Relaxed surfaces of Cr2WO6 (P42/mnm)

Miller indices refer to the conventional cell with roughly a = 4.6 Å, c = 8.9 Å. A slab's termination, or an adsorbate's site, needn't be the most stable one. Unless it was free, the lattice is the bulk crystal's, which may come from another functional.

A (110) slab with OH added as an adsorbate (12 Cr, 1 H, 37 O and 6 W atoms, net moment 1 μB), relaxed in r2SCAN+U with the first 15 atoms held:
56
Lattice="6.4873 0 0 0 8.8923 0 0 0 25.1062" pbc="T T F"
O 6.48 0.003 6.106
O 3.239 2.973 6.811
O 3.234 5.925 6.811
W 6.48 0.003 7.818
W 3.237 4.449 7.834
O 1.258 4.449 7.906
O 5.216 4.449 7.905
O 1.278 1.457 8.009
O 5.193 1.457 8.006
O 1.28 7.441 8.006
O 5.195 7.441 8.009
Cr 3.237 1.596 8.205
Cr 6.48 2.968 8.152
Cr 6.48 5.93 8.152
Cr 3.237 7.302 8.205
O 3.237 0.001 9.333
O 3.237 3.094 9.33
O 3.237 5.806 9.329
O 6.483 3.042 10.037
O 6.479 5.873 10.04
O 6.48 8.881 9.982
W 3.237 0.005 11.291
O 1.985 1.428 11.289
O 4.488 1.428 11.289
Cr 6.481 1.413 11.271
Cr 3.238 2.999 11.295
O 1.91 4.451 11.309
O 4.564 4.451 11.308
W 6.481 4.479 11.342
Cr 3.237 5.897 11.293
O 1.986 7.471 11.303
O 4.49 7.47 11.303
Cr 6.48 7.492 11.307
O 6.48 0.018 12.612
O 6.483 3.006 12.555
O 6.479 5.847 12.624
O 3.238 0.014 13.26
O 3.238 3.076 13.266
O 3.237 5.792 13.25
Cr 3.238 1.594 14.405
Cr 6.481 2.975 14.435
Cr 3.238 7.293 14.355
O 1.279 7.432 14.495
O 5.197 7.43 14.493
O 1.276 1.451 14.601
O 5.196 1.451 14.604
O 1.265 4.44 14.641
O 5.209 4.44 14.643
W 6.482 0.003 14.697
W 3.237 4.448 14.749
Cr 6.48 5.934 14.658
O 3.24 2.977 15.784
O 3.234 5.931 15.761
O 6.48 5.981 16.438
O 6.479 8.728 16.425
H 0.002 6.912 16.76

A (110) slab with O added as an adsorbate (12 Cr, 37 O and 6 W atoms, net moment 2 μB), relaxed in r2SCAN+U with the first 15 atoms held:
55
Lattice="6.4873 0 0 0 8.8923 0 0 0 25.1062" pbc="T T F"
O 6.48 0.003 6.106
O 3.239 2.973 6.811
O 3.234 5.925 6.811
W 6.48 0.003 7.818
W 3.237 4.449 7.834
O 1.258 4.449 7.906
O 5.216 4.449 7.905
O 1.278 1.457 8.009
O 5.193 1.457 8.006
O 1.28 7.441 8.006
O 5.195 7.441 8.009
Cr 3.237 1.596 8.205
Cr 6.48 2.968 8.152
Cr 6.48 5.93 8.152
Cr 3.237 7.302 8.205
O 3.236 0.001 9.342
O 3.237 3.091 9.329
O 3.237 5.808 9.331
O 6.484 3.04 10.036
O 6.481 5.881 10.033
O 6.482 8.888 9.981
W 3.238 0.002 11.287
O 1.988 1.425 11.307
O 4.487 1.425 11.303
Cr 6.482 1.421 11.267
Cr 3.239 3.002 11.286
O 1.917 4.449 11.307
O 4.56 4.449 11.303
Cr 3.239 5.895 11.292
O 1.987 7.471 11.31
O 4.491 7.471 11.307
Cr 6.481 7.493 11.301
W 6.483 4.507 11.357
O 6.48 0.015 12.617
O 6.483 3.01 12.556
O 6.478 5.845 12.607
O 3.243 3.095 13.268
O 3.242 5.79 13.26
O 3.241 8.884 13.283
Cr 3.239 1.593 14.386
Cr 6.485 2.975 14.423
Cr 3.239 7.279 14.377
O 1.257 7.374 14.53
O 5.223 7.376 14.537
O 1.285 1.455 14.573
O 5.194 1.456 14.582
W 6.481 0.013 14.693
O 1.25 4.472 14.662
W 3.241 4.452 14.743
O 5.233 4.472 14.665
Cr 6.485 5.939 14.881
O 3.242 2.979 15.772
O 3.24 5.917 15.779
O 6.486 5.995 16.438
O 0.002 8.829 16.409

A (110) slab with O2H added as an adsorbate (12 Cr, 1 H, 38 O and 6 W atoms, net moment 1 μB), relaxed in r2SCAN+U with the first 15 atoms held:
57
Lattice="6.4873 0 0 0 8.8923 0 0 0 25.1062" pbc="T T F"
O 6.48 0.003 6.106
O 3.239 2.973 6.811
O 3.234 5.925 6.811
W 6.48 0.003 7.818
W 3.237 4.449 7.834
O 1.258 4.449 7.906
O 5.216 4.449 7.905
O 1.278 1.457 8.009
O 5.193 1.457 8.006
O 1.28 7.441 8.006
O 5.195 7.441 8.009
Cr 3.237 1.596 8.205
Cr 6.48 2.968 8.152
Cr 6.48 5.93 8.152
Cr 3.237 7.302 8.205
O 3.236 0.004 9.336
O 3.237 3.092 9.333
O 3.236 5.805 9.33
O 6.48 0.007 9.982
O 6.482 3.022 10.035
O 6.478 5.86 10.038
W 3.236 0.003 11.293
O 1.98 1.427 11.301
O 4.49 1.427 11.3
Cr 6.48 1.419 11.276
Cr 3.236 3.003 11.306
O 1.91 4.45 11.314
O 4.561 4.45 11.314
Cr 3.235 5.898 11.297
O 1.981 7.474 11.293
O 4.491 7.474 11.294
Cr 6.479 7.47 11.257
W 6.479 4.411 11.363
O 6.478 0.004 12.632
O 6.481 3.027 12.591
O 6.476 5.892 12.557
O 3.235 0.001 13.258
O 3.238 3.089 13.269
O 3.236 5.825 13.264
Cr 3.234 1.597 14.393
Cr 6.478 5.911 14.444
Cr 3.234 7.306 14.4
O 1.284 1.409 14.574
O 5.183 1.409 14.575
O 1.27 7.445 14.569
O 5.2 7.445 14.57
W 6.477 8.887 14.602
Cr 6.479 2.973 14.675
O 1.279 4.483 14.654
O 5.192 4.484 14.659
W 3.235 4.462 14.764
O 3.237 2.977 15.777
O 3.231 5.944 15.787
O 6.481 0.021 16.452
O 6.48 3.222 16.616
H 0.016 0.899 16.974
O 0.031 2.3 17.512

A (110) slab with O2H added as an adsorbate (12 Cr, 1 H, 38 O and 6 W atoms, net moment 1 μB), relaxed in r2SCAN+U with the first 15 atoms held:
57
Lattice="6.4873 0 0 0 8.8923 0 0 0 25.1062" pbc="T T F"
O 6.48 0.003 6.106
O 3.239 2.973 6.811
O 3.234 5.925 6.811
W 6.48 0.003 7.818
W 3.237 4.449 7.834
O 1.258 4.449 7.906
O 5.216 4.449 7.905
O 1.278 1.457 8.009
O 5.193 1.457 8.006
O 1.28 7.441 8.006
O 5.195 7.441 8.009
Cr 3.237 1.596 8.205
Cr 6.48 2.968 8.152
Cr 6.48 5.93 8.152
Cr 3.237 7.302 8.205
O 3.237 0.004 9.334
O 3.238 3.092 9.33
O 3.238 5.805 9.33
O 6.48 0.011 9.982
O 6.481 3.024 10.039
O 6.477 5.858 10.036
W 3.235 0.002 11.292
O 1.984 1.429 11.302
O 4.487 1.428 11.309
Cr 6.481 1.398 11.309
Cr 3.235 3.003 11.297
O 4.562 4.45 11.309
W 6.48 4.425 11.329
O 1.911 4.45 11.299
Cr 3.235 5.9 11.295
O 1.986 7.47 11.29
O 4.488 7.472 11.298
Cr 6.481 7.492 11.284
O 0.004 3.05 12.61
O 6.483 5.884 12.558
O 6.486 8.882 12.621
O 3.221 3.11 13.261
O 3.217 5.818 13.27
O 3.225 8.889 13.262
Cr 3.23 1.603 14.365
Cr 6.477 5.943 14.434
Cr 3.23 7.309 14.4
O 5.176 1.443 14.532
O 1.28 1.455 14.561
Cr 6.47 2.977 14.576
O 5.192 7.447 14.594
O 1.275 7.45 14.612
W 6.472 0.018 14.744
O 1.256 4.468 14.711
O 5.197 4.484 14.659
W 3.232 4.462 14.755
O 3.262 2.976 15.771
O 3.235 5.932 15.799
O 6.465 0.069 16.474
O 6.259 2.789 16.553
O 0.814 3.168 17.294
H 0.545 2.893 18.191

A (110) slab with O2H added as an adsorbate (12 Cr, 1 H, 38 O and 6 W atoms, net moment 1 μB), relaxed in r2SCAN+U with the first 15 atoms held:
57
Lattice="6.4873 0 0 0 8.8923 0 0 0 25.1062" pbc="T T F"
O 6.48 0.003 6.106
O 3.239 2.973 6.811
O 3.234 5.925 6.811
W 6.48 0.003 7.818
W 3.237 4.449 7.834
O 1.258 4.449 7.906
O 5.216 4.449 7.905
O 1.278 1.457 8.009
O 5.193 1.457 8.006
O 1.28 7.441 8.006
O 5.195 7.441 8.009
Cr 3.237 1.596 8.205
Cr 6.48 2.968 8.152
Cr 6.48 5.93 8.152
Cr 3.237 7.302 8.205
O 3.238 0.004 9.334
O 3.239 3.092 9.33
O 3.238 5.805 9.329
O 6.477 0.011 9.982
O 6.478 3.023 10.039
O 6.473 5.859 10.036
W 3.233 0.004 11.294
O 1.982 1.431 11.298
O 4.485 1.429 11.309
Cr 6.48 1.398 11.31
Cr 3.234 3.002 11.299
O 1.909 4.449 11.298
O 4.56 4.449 11.311
W 6.478 4.425 11.327
Cr 3.233 5.9 11.294
O 1.984 7.471 11.289
O 4.486 7.473 11.302
Cr 6.478 7.493 11.285
O 0.002 3.046 12.608
O 6.484 5.883 12.555
O 6.483 8.888 12.623
O 3.216 0.005 13.261
O 3.217 3.106 13.265
O 3.215 5.818 13.267
Cr 3.224 1.605 14.377
Cr 6.473 5.948 14.43
Cr 3.224 7.313 14.394
O 5.171 1.441 14.546
O 1.271 1.452 14.599
Cr 6.469 2.991 14.57
O 5.183 7.445 14.573
O 1.27 7.453 14.606
O 1.257 4.477 14.702
O 5.195 4.488 14.66
W 6.463 0.014 14.759
W 3.229 4.467 14.755
O 3.259 2.983 15.776
O 3.231 5.938 15.795
O 6.429 0.011 16.486
O 6.222 2.907 16.573
O 0.822 2.584 17.264
H 0.461 2.344 18.14

A (110) slab with O2H added as an adsorbate (12 Cr, 1 H, 38 O and 6 W atoms, net moment 1 μB), relaxed in r2SCAN+U with the first 15 atoms held:
57
Lattice="6.4873 0 0 0 8.8923 0 0 0 25.1062" pbc="T T F"
O 6.48 0.003 6.106
O 3.239 2.973 6.811
O 3.234 5.925 6.811
W 6.48 0.003 7.818
W 3.237 4.449 7.834
O 1.258 4.449 7.906
O 5.216 4.449 7.905
O 1.278 1.457 8.009
O 5.193 1.457 8.006
O 1.28 7.441 8.006
O 5.195 7.441 8.009
Cr 3.237 1.596 8.205
Cr 6.48 2.968 8.152
Cr 6.48 5.93 8.152
Cr 3.237 7.302 8.205
O 3.237 0.004 9.336
O 3.238 3.092 9.331
O 3.237 5.805 9.33
O 6.481 0.008 9.982
O 6.483 3.025 10.034
O 6.478 5.864 10.037
W 3.237 0.002 11.297
O 1.984 1.427 11.304
O 4.489 1.426 11.304
Cr 6.481 1.401 11.302
Cr 3.238 2.999 11.302
O 1.912 4.448 11.305
O 4.563 4.448 11.305
W 6.481 4.428 11.324
Cr 3.237 5.897 11.295
O 1.987 7.47 11.298
O 4.489 7.471 11.298
Cr 6.48 7.497 11.292
O 6.485 3.037 12.591
O 6.478 5.882 12.555
O 6.481 8.883 12.621
O 3.236 0.005 13.266
O 3.239 3.091 13.27
O 3.238 5.814 13.265
Cr 3.237 1.598 14.395
Cr 6.48 5.934 14.433
Cr 3.236 7.306 14.392
Cr 6.482 2.978 14.544
O 1.282 1.439 14.592
O 5.19 1.436 14.599
O 1.281 7.44 14.586
O 5.193 7.442 14.592
O 1.271 4.472 14.662
O 5.203 4.471 14.667
W 6.481 -0.001 14.789
W 3.235 4.459 14.757
O 3.238 2.984 15.792
O 3.235 5.931 15.795
O 0.004 8.861 16.505
O 6.44 2.854 16.627
O 0.156 4.025 17.242
H 0.046 3.788 18.181

A (110) slab with O2H added as an adsorbate (12 Cr, 1 H, 38 O and 6 W atoms, net moment 1 μB), relaxed in r2SCAN+U with the first 15 atoms held:
57
Lattice="6.4873 0 0 0 8.8923 0 0 0 25.1062" pbc="T T F"
O 6.48 0.003 6.106
O 3.239 2.973 6.811
O 3.234 5.925 6.811
W 6.48 0.003 7.818
W 3.237 4.449 7.834
O 1.258 4.449 7.906
O 5.216 4.449 7.905
O 1.278 1.457 8.009
O 5.193 1.457 8.006
O 1.28 7.441 8.006
O 5.195 7.441 8.009
Cr 3.237 1.596 8.205
Cr 6.48 2.968 8.152
Cr 6.48 5.93 8.152
Cr 3.237 7.302 8.205
O 3.237 0.004 9.334
O 3.237 3.092 9.33
O 3.237 5.804 9.329
O 6.48 0.014 9.983
O 6.482 3.025 10.038
O 6.478 5.856 10.036
W 3.236 0.003 11.296
O 1.984 1.429 11.301
O 4.488 1.429 11.302
Cr 6.48 1.399 11.311
Cr 3.237 2.999 11.299
O 1.91 4.446 11.308
O 4.563 4.446 11.308
W 6.48 4.427 11.326
Cr 3.236 5.9 11.294
O 1.987 7.471 11.293
O 4.487 7.471 11.295
Cr 6.48 7.495 11.288
O 6.483 3.038 12.609
O 6.478 5.885 12.552
O 6.48 8.886 12.618
O 3.235 0.008 13.262
O 3.237 3.098 13.264
O 3.235 5.821 13.262
Cr 3.236 1.604 14.388
Cr 6.48 5.951 14.428
Cr 3.236 7.313 14.393
O 5.185 1.447 14.576
O 1.283 1.451 14.574
Cr 6.48 2.995 14.571
O 5.204 4.479 14.649
O 1.282 7.448 14.588
O 5.193 7.448 14.587
O 1.269 4.478 14.656
W 3.237 4.465 14.747
W 6.48 0.017 14.766
O 3.24 2.991 15.785
O 3.235 5.932 15.79
O 6.454 2.905 16.543
O 6.483 8.891 16.485
O 6.486 4.108 17.136
H 6.458 3.879 18.083

A (110) slab (12 Cr, 36 O and 6 W atoms), relaxed in r2SCAN+U with the first 15 atoms held:
54
Lattice="6.4873 0 0 0 8.8923 0 0 0 25.1062" pbc="T T F"
O 6.48 0.003 6.106
O 3.239 2.973 6.811
O 3.234 5.925 6.811
W 6.48 0.003 7.818
W 3.237 4.449 7.834
O 1.258 4.449 7.906
O 5.216 4.449 7.905
O 1.278 1.457 8.009
O 5.193 1.457 8.006
O 1.28 7.441 8.006
O 5.195 7.441 8.009
Cr 3.237 1.596 8.205
Cr 6.48 2.968 8.152
Cr 6.48 5.93 8.152
Cr 3.237 7.302 8.205
O 3.237 0.003 9.337
O 3.237 3.093 9.331
O 3.236 5.805 9.331
O 6.48 0.003 9.981
O 6.482 3.029 10.035
O 6.478 5.869 10.035
W 3.237 0.003 11.303
O 1.985 1.429 11.303
O 4.487 1.428 11.303
Cr 6.481 1.394 11.303
Cr 3.237 2.999 11.303
O 1.909 4.449 11.303
O 4.564 4.449 11.304
W 6.48 4.449 11.303
Cr 3.236 5.899 11.303
O 1.987 7.469 11.303
O 4.488 7.469 11.303
Cr 6.48 7.504 11.303
O 6.48 0.003 12.624
O 6.483 3.029 12.571
O 6.478 5.869 12.571
O 3.236 0.003 13.269
O 3.237 3.093 13.275
O 3.236 5.806 13.275
Cr 3.236 1.596 14.401
Cr 3.236 7.302 14.402
Cr 6.48 2.969 14.453
Cr 6.48 5.93 14.454
O 1.278 1.458 14.596
O 5.193 1.457 14.599
O 1.28 7.441 14.6
O 5.195 7.441 14.597
O 1.258 4.449 14.701
O 5.215 4.45 14.7
W 6.48 0.003 14.789
W 3.236 4.449 14.773
O 3.239 2.973 15.795
O 3.234 5.925 15.795
O 6.48 0.005 16.5

A (110) slab with OH added as an adsorbate (12 Cr, 1 H, 37 O and 6 W atoms, net moment 1 μB), relaxed in r2SCAN+U with the first 15 atoms held:
56
Lattice="6.4873 0 0 0 8.8923 0 0 0 25.1062" pbc="T T F"
O 6.48 0.003 6.106
O 3.239 2.973 6.811
O 3.234 5.925 6.811
W 6.48 0.003 7.818
W 3.237 4.449 7.834
O 1.258 4.449 7.906
O 5.216 4.449 7.905
O 1.278 1.457 8.009
O 5.193 1.457 8.006
O 1.28 7.441 8.006
O 5.195 7.441 8.009
Cr 3.237 1.596 8.205
Cr 6.48 2.968 8.152
Cr 6.48 5.93 8.152
Cr 3.237 7.302 8.205
O 3.236 0.002 9.323
O 3.236 3.094 9.337
O 3.235 5.8 9.335
O 0 3.049 10.027
O 6.483 5.906 10.044
O 6.484 8.887 9.978
Cr 6.483 1.43 11.237
O 4.516 7.46 11.248
W 3.241 0.004 11.319
O 1.977 1.417 11.287
O 4.501 1.419 11.277
Cr 3.24 2.996 11.339
O 1.905 4.451 11.329
O 4.573 4.451 11.321
W 6.482 4.459 11.33
Cr 3.239 5.897 11.339
O 1.965 7.463 11.259
Cr 6.482 7.522 11.288
O 6.481 3.012 12.541
O 6.476 5.907 12.548
O 6.472 8.806 12.522
O 3.257 8.86 13.203
O 3.252 3.035 13.29
O 3.249 5.839 13.296
Cr 0.002 2.946 14.432
Cr 0.003 5.919 14.444
Cr 3.241 1.481 14.542
O 1.243 1.405 14.565
O 5.246 1.412 14.606
O 1.249 7.448 14.611
Cr 3.241 7.38 14.559
O 5.246 7.444 14.642
O 1.255 4.431 14.652
W 3.246 4.432 14.739
O 5.235 4.433 14.673
W 6.483 8.878 14.986
O 3.23 2.982 15.806
O 3.229 5.873 15.818
O 3.292 8.884 15.833
H 2.684 8.889 16.579
O 0.09 0.011 16.683

A (110) slab with O added as an adsorbate (12 Cr, 37 O and 6 W atoms, net moment 2 μB), relaxed in r2SCAN+U with the first 15 atoms held:
55
Lattice="6.4873 0 0 0 8.8923 0 0 0 25.1062" pbc="T T F"
O 6.48 0.003 6.106
O 3.239 2.973 6.811
O 3.234 5.925 6.811
W 6.48 0.003 7.818
W 3.237 4.449 7.834
O 1.258 4.449 7.906
O 5.216 4.449 7.905
O 1.278 1.457 8.009
O 5.193 1.457 8.006
O 1.28 7.441 8.006
O 5.195 7.441 8.009
Cr 3.237 1.596 8.205
Cr 6.48 2.968 8.152
Cr 6.48 5.93 8.152
Cr 3.237 7.302 8.205
O 3.237 0.006 9.317
O 3.237 3.095 9.338
O 3.236 5.803 9.343
O 6.479 0.002 9.974
O 6.482 3.031 10.034
O 6.476 5.855 10.028
O 1.986 1.429 11.299
O 4.483 1.431 11.3
Cr 6.48 1.385 11.3
Cr 3.235 3 11.309
W 6.479 4.447 11.298
O 1.914 4.46 11.34
O 4.557 4.459 11.341
Cr 3.235 5.923 11.333
O 1.979 7.469 11.255
O 4.494 7.468 11.257
Cr 6.48 7.499 11.288
W 3.237 8.886 11.297
O 6.482 3.015 12.556
O 6.477 5.868 12.557
O 6.479 8.876 12.616
O 3.234 8.825 13.218
O 3.233 3.07 13.31
O 3.234 6.006 13.301
Cr 6.478 2.936 14.426
Cr 6.477 5.903 14.431
Cr 3.235 1.443 14.481
O 1.26 1.436 14.578
O 5.209 1.437 14.577
O 1.259 7.385 14.59
Cr 3.234 7.351 14.631
O 5.21 7.386 14.586
O 1.274 4.426 14.666
O 5.192 4.426 14.656
W 3.233 4.342 14.758
W 6.478 8.87 14.793
O 3.232 8.686 15.634
O 3.233 5.898 15.759
O 3.239 2.957 15.851
O 6.474 8.87 16.499

A (110) slab with O added as an adsorbate (12 Cr, 37 O and 6 W atoms, net moment 2 μB), relaxed in r2SCAN+U with the first 15 atoms held:
55
Lattice="6.4873 0 0 0 8.8923 0 0 0 25.1062" pbc="T T F"
O 6.48 0.003 6.106
O 3.239 2.973 6.811
O 3.234 5.925 6.811
W 6.48 0.003 7.818
W 3.237 4.449 7.834
O 1.258 4.449 7.906
O 5.216 4.449 7.905
O 1.278 1.457 8.009
O 5.193 1.457 8.006
O 1.28 7.441 8.006
O 5.195 7.441 8.009
Cr 3.237 1.596 8.205
Cr 6.48 2.968 8.152
Cr 6.48 5.93 8.152
Cr 3.237 7.302 8.205
O 3.236 0.003 9.319
O 3.238 3.094 9.338
O 3.237 5.799 9.337
O 6.48 3.051 10.028
O 6.477 5.903 10.045
O 6.479 8.887 9.978
Cr 6.479 1.43 11.237
O 1.959 7.462 11.245
O 4.514 7.463 11.247
W 3.234 0.003 11.309
O 1.973 1.42 11.276
O 4.496 1.419 11.279
Cr 3.235 2.997 11.339
O 1.902 4.453 11.331
O 4.568 4.453 11.335
W 6.478 4.457 11.335
Cr 3.235 5.9 11.349
Cr 6.478 7.523 11.288
O 6.483 3.006 12.547
O 6.478 5.908 12.548
O 6.479 8.805 12.517
O 3.232 8.857 13.19
O 3.233 3.039 13.288
O 3.232 5.869 13.304
Cr 6.477 2.932 14.443
Cr 6.478 5.906 14.444
Cr 3.233 1.472 14.523
O 1.237 1.388 14.608
O 5.226 1.39 14.61
O 1.236 7.432 14.622
Cr 3.232 7.411 14.583
O 5.231 7.433 14.614
O 1.244 4.421 14.662
W 3.233 4.428 14.747
O 5.223 4.422 14.654
W 6.474 8.859 15.002
O 3.237 2.976 15.8
O 3.234 5.877 15.811
O 3.23 8.791 15.767
O 6.469 8.864 16.692

A (110) slab with O2H added as an adsorbate (12 Cr, 1 H, 38 O and 6 W atoms, net moment 1 μB), relaxed in r2SCAN+U with the first 15 atoms held:
57
Lattice="6.4873 0 0 0 8.8923 0 0 0 25.1062" pbc="T T F"
O 6.48 0.003 6.106
O 3.239 2.973 6.811
O 3.234 5.925 6.811
W 6.48 0.003 7.818
W 3.237 4.449 7.834
O 1.258 4.449 7.906
O 5.216 4.449 7.905
O 1.278 1.457 8.009
O 5.193 1.457 8.006
O 1.28 7.441 8.006
O 5.195 7.441 8.009
Cr 3.237 1.596 8.205
Cr 6.48 2.968 8.152
Cr 6.48 5.93 8.152
Cr 3.237 7.302 8.205
O 3.236 0.003 9.326
O 3.234 3.093 9.336
O 3.233 5.802 9.337
O 0.009 3.042 10.029
O 0.004 5.889 10.038
O 0.003 8.891 9.978
Cr 0 1.419 11.255
O 1.986 1.419 11.302
O 4.503 1.423 11.278
Cr 3.247 2.997 11.326
W 0 4.458 11.316
O 1.913 4.452 11.336
O 4.575 4.452 11.307
Cr 3.247 5.899 11.335
Cr 0 7.512 11.293
O 1.981 7.465 11.283
O 4.51 7.461 11.257
W 3.247 8.89 11.313
O 6.474 3.017 12.545
O 6.47 5.89 12.56
O 6.471 8.839 12.563
O 3.278 8.863 13.22
O 3.281 3.06 13.286
O 3.284 5.843 13.309
Cr 0.01 2.953 14.428
Cr 0.012 5.922 14.448
O 1.272 1.435 14.513
Cr 3.269 1.511 14.484
Cr 3.273 7.365 14.547
O 5.255 1.415 14.644
O 1.277 7.431 14.57
O 1.275 4.433 14.658
W 3.259 4.43 14.749
O 5.246 4.435 14.701
O 5.259 7.455 14.683
W 0.058 8.886 14.937
O 3.114 0.011 15.813
O 3.259 2.963 15.814
O 3.246 5.877 15.82
O 0.173 0.039 16.631
O 3.849 0.049 17.004
H 3.75 0.985 17.262

A (110) slab with O2H added as an adsorbate (12 Cr, 1 H, 38 O and 6 W atoms, net moment 1 μB), relaxed in r2SCAN+U with the first 15 atoms held:
57
Lattice="6.4873 0 0 0 8.8923 0 0 0 25.1062" pbc="T T F"
O 6.48 0.003 6.106
O 3.239 2.973 6.811
O 3.234 5.925 6.811
W 6.48 0.003 7.818
W 3.237 4.449 7.834
O 1.258 4.449 7.906
O 5.216 4.449 7.905
O 1.278 1.457 8.009
O 5.193 1.457 8.006
O 1.28 7.441 8.006
O 5.195 7.441 8.009
Cr 3.237 1.596 8.205
Cr 6.48 2.968 8.152
Cr 6.48 5.93 8.152
Cr 3.237 7.302 8.205
O 3.237 0.003 9.346
O 3.239 3.094 9.33
O 3.238 5.804 9.331
O 6.476 0.003 9.986
O 6.479 3.023 10.033
O 6.474 5.877 10.034
O 1.974 1.424 11.299
O 4.492 1.424 11.304
Cr 6.477 1.419 11.267
Cr 3.235 2.995 11.312
O 1.903 4.449 11.299
W 6.48 4.449 11.309
O 4.57 4.45 11.314
Cr 3.234 5.904 11.316
O 1.974 7.474 11.297
O 4.494 7.473 11.304
Cr 6.475 7.481 11.267
W 3.233 0.002 11.351
O 6.479 0.007 12.642
O 0.006 3.017 12.555
O 0.003 5.88 12.557
O 3.223 3.055 13.257
O 3.219 5.847 13.265
O 3.227 8.891 13.279
Cr 6.481 2.979 14.441
Cr 6.473 5.914 14.443
O 5.222 1.451 14.55
Cr 3.245 1.561 14.531
O 5.221 7.442 14.529
O 1.258 1.433 14.597
O 5.228 4.445 14.642
Cr 3.241 7.346 14.562
O 1.249 7.463 14.618
W 6.486 8.891 14.588
O 1.242 4.448 14.674
W 3.229 4.451 14.687
O 3.254 3.041 15.791
O 3.244 5.852 15.802
O 3.323 0.643 16.327
O 3.283 8.235 16.3
O 6.37 8.89 16.486
H 5.598 0.238 17.007
